Relaxed structures: Fm-3m CaF2(110) on P-43m Cu3TaS4(110)

2 cells of CaF2(110) on 1 of Cu3TaS4(110), with [001] along [001]; the film is strained by +0.4% and +0.4% in the plane and −0.4% along its normal. The learned potential PET-MAD placed the film on the substrate, for up to three pairs of terminations. DFT then relaxed up to 6 Å on each side of the interface, with the rest of the substrate held and the rest of the film rigid, and the same atoms of each slab alone.

The interface (20 Ca, 15 Cu, 40 F, 20 S and 5 Ta atoms), relaxed in r2SCAN+rVV10:
100
Lattice="5.4481 0 0 0 7.7047 0 0 0 51.2" pbc="T T F"
S 4.171 4.212 6.559
Cu 2.97 6 7.01
S 1.366 2.035 8.418
Ta 2.741 3.852 8.374
Cu 0.016 3.923 8.472
S 1.402 5.798 8.56
Cu 2.653 1.918 10.335
S 4.036 3.804 10.29
Cu 2.778 5.724 10.411
S 4.054 7.703 10.409
Cu 0 0 12.289
Ta 2.724 0 12.289
S 1.391 1.885 12.289
S 1.391 5.819 12.289
S 4.057 0 14.174
Cu 2.724 1.926 14.215
Cu 2.724 5.779 14.215
S 4.057 3.852 14.256
S 1.391 1.967 16.141
Cu 0 3.852 16.141
Ta 2.724 3.852 16.141
S 1.391 5.738 16.141
S 4.057 3.852 18.027
S 4.057 0 18.108
Cu 2.724 1.926 18.067
Cu 2.724 5.779 18.067
Cu 0 0 19.994
Ta 2.724 0 19.994
S 1.391 1.885 19.994
S 1.391 5.819 19.994
S 4.06 0.02 21.877
Cu 2.709 1.946 21.895
S 4.043 3.88 21.946
Cu 2.733 5.801 21.958
S 1.352 2.003 23.779
Cu 0.04 3.911 23.772
Ta 2.743 3.81 23.858
S 1.503 5.799 23.959
S 4.128 3.769 25.663
Cu 2.987 5.718 25.658
F 4.008 6.546 27.106
F 2.065 1.532 27.389
Ca 0.835 3.347 27.471
F 1.55 5.461 27.499
Ca 0.609 7.499 27.506
F 4.899 1.64 27.612
F 4.843 3.811 29.164
Ca 3.409 1.619 29.266
F 2.135 3.55 29.319
Ca 3.339 5.575 29.253
F 2.018 7.454 29.342
F 4.772 7.386 29.415
F 2.018 1.676 31.22
F 4.755 1.733 31.166
Ca 0.663 3.629 31.199
F 2.011 5.531 31.192
F 4.724 5.513 31.233
Ca 0.666 7.458 31.246
Ca 3.387 1.687 33.116
F 2.029 3.612 33.116
F 4.745 3.614 33.115
Ca 3.387 5.539 33.116
F 2.029 7.465 33.116
F 4.745 7.466 33.115
F 2.021 1.687 35.027
F 4.753 1.686 35.028
Ca 0.663 3.613 35.028
F 2.021 5.54 35.027
F 4.753 5.538 35.028
Ca 0.663 7.465 35.028
Ca 3.387 1.687 36.94
F 2.029 3.612 36.94
F 4.745 3.614 36.94
Ca 3.387 5.539 36.94
F 2.029 7.465 36.94
F 4.745 7.466 36.94
F 2.021 1.687 38.852
F 4.753 1.686 38.852
Ca 0.663 3.613 38.852
F 2.021 5.54 38.852
F 4.753 5.538 38.852
Ca 0.663 7.465 38.852
Ca 3.388 1.687 40.737
Ca 3.388 5.54 40.737
F 2.028 3.612 40.774
F 4.75 3.612 40.775
F 2.028 7.464 40.774
F 4.75 7.464 40.775
F 4.758 1.684 42.649
F 4.758 5.537 42.649
F 2.012 1.684 42.651
F 2.012 5.537 42.651
Ca 0.662 3.61 42.755
Ca 0.662 7.463 42.755
Ca 3.386 1.683 44.416
Ca 3.386 5.535 44.416
F 2.1 3.609 44.603
F 4.674 3.61 44.599
F 2.1 7.461 44.603
F 4.674 7.463 44.599

The strained slab of Fm-3m CaF2(110) alone (20 Ca and 40 F atoms), relaxed in r2SCAN+rVV10:
60
Lattice="5.4481 0 0 0 7.7047 0 0 0 30.72" pbc="T T F"
F 1.954 1.689 6.76
F 4.818 1.688 6.761
F 1.954 5.541 6.761
F 4.818 5.541 6.76
Ca 0.662 3.615 6.925
Ca 0.662 7.467 6.925
Ca 3.386 1.689 8.598
Ca 3.386 5.541 8.599
F 2.034 3.615 8.699
F 4.739 3.615 8.699
F 2.034 7.468 8.699
F 4.739 7.467 8.699
F 2.022 1.69 10.577
F 4.75 1.69 10.577
Ca 0.662 3.616 10.611
F 2.023 5.542 10.577
F 4.75 5.542 10.577
Ca 0.662 7.469 10.611
Ca 3.386 1.691 12.493
F 2.028 3.616 12.493
F 4.744 3.617 12.492
Ca 3.386 5.543 12.493
F 2.028 7.468 12.493
F 4.744 7.47 12.492
F 2.02 1.691 14.405
F 4.752 1.69 14.405
Ca 0.662 3.617 14.405
F 2.02 5.544 14.405
F 4.752 5.542 14.405
Ca 0.662 7.469 14.405
Ca 3.386 1.691 16.317
F 2.028 3.616 16.317
F 4.744 3.617 16.317
Ca 3.386 5.543 16.317
F 2.028 7.468 16.317
F 4.744 7.47 16.317
F 2.02 1.691 18.229
F 4.752 1.69 18.229
Ca 0.662 3.617 18.229
F 2.02 5.544 18.229
F 4.752 5.542 18.229
Ca 0.662 7.469 18.229
Ca 3.387 1.691 20.114
Ca 3.387 5.543 20.114
F 2.027 3.616 20.151
F 4.749 3.615 20.151
F 2.027 7.468 20.151
F 4.749 7.468 20.151
F 2.011 1.688 22.028
F 4.756 1.688 22.026
F 2.011 5.54 22.028
F 4.756 5.541 22.026
Ca 0.661 3.614 22.132
Ca 0.661 7.467 22.132
Ca 3.385 1.687 23.793
Ca 3.385 5.539 23.793
F 2.099 3.613 23.98
F 4.673 3.614 23.976
F 2.099 7.465 23.98
F 4.673 7.467 23.976
